Relaxed crystal structures

DyVO4 (P4/nbm), relaxed in r2SCAN:
{"group": "P4/nbm", "origin": 2, "cell": {"a": 5.431, "c": 4.735}, "sites": [["Dy", "2a", 0.25, 0.25, 0], ["V", "2d", 0.75, 0.25, 0.5], ["O", "8m", 0.0792, 0.9208, 0.2616]]}

DyVO4 (P21/c), relaxed in r2SCAN:
{"group": "P2_1/n", "cell": {"a": 6.702, "b": 6.987, "c": 6.556, "beta": 105.26}, "sites": [["Dy", "4e", 0.2735, 0.1476, 0.0899], ["V", "4e", 0.2971, 0.1612, 0.6162], ["O", "4e", 0.253, 0.9941, 0.4142], ["O", "4e", 0.3938, 0.3565, 0.5218], ["O", "4e", 0.4806, 0.1003, 0.8377], ["O", "4e", 0.1034, 0.2176, 0.7312]]}

DyVO4 (Cmc21), relaxed in r2SCAN:
{"group": "Cmc2_1", "cell": {"a": 3.625, "b": 13.754, "c": 5.505}, "sites": [["Dy", "4a", 0.5, 0.3317, 0.45], ["V", "4a", 0, 0.4132, 0.0051], ["O", "4a", 0, 0.2961, 0.2254], ["O", "4a", 0, 0.3444, 0.7507], ["O", "4a", 0, 0.4693, 0.4005], ["O", "4a", 0.5, 0.4118, 0.0741]]}

DyVO4 (Pbcn), relaxed in r2SCAN:
{"group": "Pbcn", "cell": {"a": 4.969, "b": 11.405, "c": 5.146}, "sites": [["Dy", "4c", 0, 0.1228, 0.25], ["V", "4c", 0, 0.3948, 0.25], ["O", "8d", 0.7474, 0.4656, 0.0712], ["O", "8d", 0.8405, 0.3005, 0.452]]}
